Relaxed structures from a DFT study of a vacancy of W in free-standing monolayer WSe2 (2H) under 2% biaxial compression

They can include metastable forms and reference structures, such as a clean host or a free molecule. Learned potentials proposed many of the starting structures, and made any amorphous part.

A slab (Se72W35), relaxed in rev-vdW-DF2:
107
Lattice="19.4298 0 0 -9.7149 16.8267 0 0 0 19" pbc="T T F"
Se 9.714 13.1 7.64
Se -8.017 15.874 7.602
Se 8.02 15.875 7.609
Se 6.466 1.883 7.738
Se 9.715 1.879 7.731
Se 12.965 1.882 7.739
Se 8.091 4.681 7.739
Se 11.34 4.681 7.739
Se 6.469 7.474 7.738
Se 9.715 7.48 7.727
Se 12.961 7.474 7.738
Se -4.841 10.266 7.722
Se -1.611 10.26 7.742
Se 1.612 10.26 7.743
Se 4.842 10.266 7.723
Se 8.087 10.281 7.703
Se 11.343 10.281 7.703
Se -6.432 13.063 7.672
Se -3.219 13.075 7.713
Se 0 13.075 7.725
Se 3.219 13.076 7.714
Se 6.432 13.063 7.674
Se -4.831 15.9 7.696
Se -1.611 15.893 7.721
Se 1.612 15.893 7.722
Se 4.832 15.9 7.699
Se 3.19 1.882 7.776
Se 16.24 1.881 7.778
Se -1.598 4.631 7.825
Se 1.599 4.632 7.825
Se 4.842 4.673 7.762
Se 14.589 4.673 7.762
Se 0 7.445 7.778
Se -3.225 7.458 7.761
Se 3.225 7.458 7.761
Se 0.001 1.579 8.089
W -8.073 14.059 9.307
W 8.073 14.058 9.31
W 6.49 0.001 9.428
W 9.715 0.003 9.431
W 12.94 0.001 9.429
W 8.096 2.808 9.44
W 11.334 2.808 9.441
W 9.715 5.616 9.44
W -4.855 8.413 9.447
W 4.856 8.413 9.448
W 8.097 8.425 9.428
W 11.333 8.425 9.427
W -6.47 11.219 9.409
W -3.235 11.214 9.432
W 0 11.214 9.444
W 3.235 11.214 9.433
W 6.47 11.219 9.41
W 9.715 11.248 9.381
W -4.846 14.025 9.396
W -1.614 14.02 9.427
W 1.614 14.02 9.428
W 4.846 14.025 9.399
W -6.444 16.814 9.417
W 6.444 16.814 9.422
W 4.851 2.801 9.464
W 14.579 2.801 9.466
W 0 5.601 9.521
W 3.241 5.607 9.484
W 6.476 5.612 9.453
W 12.954 5.612 9.453
W 16.189 5.606 9.485
W -1.617 8.407 9.469
W 1.617 8.407 9.469
W 1.609 2.783 9.563
W 17.822 2.782 9.564
Se -8.203 16.008 10.929
Se 8.2 16.006 10.936
Se 9.716 13.176 11.03
Se 6.488 1.86 11.148
Se 9.715 1.869 11.144
Se 12.942 1.86 11.149
Se 8.102 4.678 11.15
Se 6.488 7.493 11.148
Se 9.715 7.497 11.137
Se 12.942 7.494 11.148
Se -4.867 10.3 11.137
Se 4.867 10.299 11.137
Se 8.109 10.319 11.111
Se 11.321 10.319 11.11
Se -6.503 13.123 11.079
Se -3.246 13.092 11.125
Se 0 13.091 11.141
Se 3.245 13.092 11.127
Se 6.503 13.122 11.081
Se -4.838 15.875 11.124
Se -1.615 15.888 11.136
Se 1.614 15.888 11.137
Se 4.837 15.874 11.127
Se 3.259 1.83 11.188
Se 16.171 1.831 11.19
Se -1.634 4.688 11.225
Se 1.635 4.688 11.225
Se 4.871 4.672 11.173
Se 11.328 4.678 11.15
Se 14.559 4.672 11.174
Se -3.248 7.491 11.174
Se 0 7.495 11.193
Se 3.249 7.491 11.174
Se -1.624 10.294 11.154
Se 1.623 10.294 11.155
Se 0.001 1.967 11.398

A slab (Se72W35, charge -1, net moment 3 μB), relaxed in rev-vdW-DF2:
107
Lattice="19.4298 0 0 -9.7149 16.8267 0 0 0 19" pbc="T T F"
Se 6.446 13.047 7.744
Se 8.071 15.809 7.709
Se 16.278 1.847 7.825
Se 3.23 1.891 7.821
Se 6.475 1.872 7.804
Se 9.725 1.868 7.794
Se 12.985 1.863 7.791
Se -1.592 4.68 7.82
Se 1.622 4.684 7.82
Se 4.859 4.677 7.81
Se 8.104 4.67 7.799
Se 11.353 4.666 7.798
Se 14.605 4.66 7.805
Se -3.231 7.48 7.806
Se 0.001 7.481 7.813
Se 3.235 7.479 7.802
Se 6.479 7.47 7.795
Se 9.725 7.469 7.793
Se 12.968 7.468 7.798
Se -4.864 10.29 7.798
Se -1.629 10.287 7.799
Se 1.606 10.28 7.793
Se 4.846 10.268 7.783
Se 8.094 10.266 7.782
Se 11.344 10.272 7.788
Se -6.496 13.112 7.784
Se -3.259 13.099 7.8
Se -0.017 13.088 7.79
Se 3.219 13.074 7.777
Se 9.719 13.063 7.76
Se -4.9 15.907 7.795
Se -1.638 15.897 7.796
Se 1.61 15.888 7.784
Se 4.844 15.872 7.757
Se -8.242 15.972 7.876
Se 0.043 1.782 7.962
W 8.075 13.957 9.437
W 3.221 0.03 9.517
W 6.458 0.001 9.505
W -1.539 2.832 9.541
W 4.868 2.81 9.519
W 8.107 2.8 9.503
W 11.356 2.792 9.497
W 14.612 2.782 9.5
W -3.224 5.615 9.516
W 0.01 5.625 9.534
W 3.244 5.627 9.518
W 6.486 5.609 9.506
W 9.728 5.601 9.501
W 12.975 5.597 9.504
W -4.856 8.418 9.505
W -1.62 8.425 9.512
W 1.621 8.423 9.51
W 4.859 8.412 9.5
W 8.101 8.405 9.495
W 11.344 8.405 9.498
W -6.486 11.233 9.497
W -3.248 11.226 9.503
W -0.009 11.223 9.501
W 3.231 11.212 9.491
W 6.464 11.204 9.483
W 9.715 11.206 9.482
W -4.885 14.038 9.501
W -1.631 14.027 9.499
W 1.609 14.017 9.489
W 4.849 14.006 9.467
W 11.299 14.023 9.487
W 6.493 16.744 9.459
W -0.003 16.823 9.496
W 3.241 16.812 9.484
W 1.665 2.856 9.564
Se 8.194 15.899 11.038
Se -8.237 15.978 11.13
Se 12.982 1.849 11.196
Se 16.255 1.806 11.176
Se 3.261 1.879 11.242
Se 6.491 1.867 11.214
Se 9.732 1.863 11.203
Se -1.608 4.696 11.244
Se 4.871 4.685 11.22
Se 8.11 4.67 11.208
Se 11.351 4.662 11.203
Se 14.594 4.65 11.21
Se -3.239 7.489 11.217
Se 0.002 7.503 11.224
Se 3.246 7.497 11.218
Se 6.485 7.481 11.206
Se 9.723 7.474 11.202
Se 12.96 7.471 11.207
Se -4.871 10.297 11.205
Se -1.627 10.298 11.212
Se 1.616 10.296 11.208
Se 4.856 10.286 11.199
Se 8.094 10.28 11.192
Se 11.331 10.283 11.198
Se -6.511 13.116 11.208
Se -3.258 13.1 11.203
Se -0.007 13.094 11.203
Se 3.237 13.086 11.188
Se 6.469 13.081 11.181
Se 9.691 13.084 11.181
Se -4.888 15.897 11.219
Se -1.628 15.894 11.204
Se 1.622 15.885 11.195
Se 4.866 15.865 11.18
Se 0.06 1.933 11.291
Se 1.639 4.722 11.257

A slab (Se72W35, charge -2, net moment 2 μB), relaxed in rev-vdW-DF2:
107
Lattice="19.4298 0 0 -9.7149 16.8267 0 0 0 19" pbc="T T F"
Se 7.985 15.815 7.588
Se 6.442 13.053 7.713
Se 9.733 13.069 7.715
Se 4.817 15.877 7.725
Se 6.462 1.874 7.821
Se 9.718 1.869 7.799
Se 12.982 1.868 7.79
Se 16.293 1.866 7.833
Se -1.585 4.672 7.843
Se 4.845 4.664 7.832
Se 8.094 4.666 7.806
Se 11.349 4.666 7.799
Se 14.605 4.661 7.806
Se -3.226 7.477 7.809
Se 0.003 7.469 7.826
Se 3.228 7.465 7.812
Se 6.471 7.463 7.796
Se 9.722 7.466 7.787
Se 12.969 7.466 7.793
Se -4.854 10.285 7.789
Se -1.624 10.281 7.798
Se 1.604 10.271 7.793
Se 4.841 10.262 7.772
Se 8.092 10.266 7.76
Se 11.35 10.271 7.771
Se -6.471 13.097 7.769
Se -3.251 13.097 7.798
Se -0.018 13.085 7.787
Se 3.209 13.069 7.76
Se -4.902 15.915 7.81
Se -1.639 15.897 7.8
Se 1.603 15.889 7.781
Se 3.204 1.879 7.87
Se 1.609 4.653 7.866
Se -8.216 15.94 7.854
Se 0.028 1.686 8.082
W 4.843 14.012 9.435
W 8.088 13.982 9.376
W 11.318 14.026 9.443
W 6.479 16.732 9.41
W 4.86 2.804 9.548
W 8.104 2.8 9.513
W 11.353 2.793 9.498
W 14.606 2.785 9.5
W -3.227 5.619 9.522
W 3.239 5.624 9.54
W 6.481 5.607 9.515
W 9.724 5.603 9.5
W 12.972 5.599 9.502
W -4.855 8.419 9.501
W -1.618 8.424 9.517
W 1.62 8.422 9.518
W 4.856 8.414 9.499
W 8.099 8.41 9.484
W 11.342 8.409 9.487
W -6.477 11.228 9.484
W -3.243 11.223 9.499
W -0.007 11.222 9.5
W 3.232 11.213 9.481
W 6.464 11.21 9.459
W 9.717 11.215 9.451
W -4.875 14.033 9.5
W -1.625 14.024 9.5
W 1.611 14.016 9.483
W -3.247 16.822 9.516
W -0.004 16.822 9.499
W 3.235 16.812 9.479
W 3.226 0.011 9.557
W 1.649 2.832 9.625
W -1.536 2.851 9.59
W 0.001 5.627 9.565
Se 8.271 15.959 10.918
Se 6.49 13.106 11.133
Se 9.69 13.111 11.131
Se -8.197 15.97 11.147
Se 12.981 1.848 11.194
Se 16.246 1.784 11.168
Se 6.494 1.861 11.229
Se 9.733 1.862 11.206
Se 4.87 4.686 11.239
Se 8.11 4.674 11.213
Se 11.348 4.665 11.201
Se 14.589 4.65 11.21
Se -3.244 7.495 11.218
Se 0.001 7.513 11.24
Se 3.248 7.504 11.227
Se 6.487 7.491 11.203
Se 9.72 7.484 11.193
Se 12.955 7.477 11.2
Se -4.871 10.298 11.2
Se -1.626 10.3 11.212
Se 1.622 10.302 11.206
Se 4.864 10.298 11.187
Se 8.098 10.298 11.167
Se 11.323 10.294 11.178
Se -6.519 13.115 11.19
Se -3.253 13.093 11.202
Se 0 13.093 11.201
Se 3.248 13.089 11.174
Se -4.863 15.882 11.231
Se -1.62 15.888 11.21
Se 1.626 15.882 11.191
Se 4.877 15.863 11.157
Se 3.262 1.862 11.284
Se -1.627 4.718 11.275
Se 1.632 4.723 11.287
Se 0.011 2.005 11.412
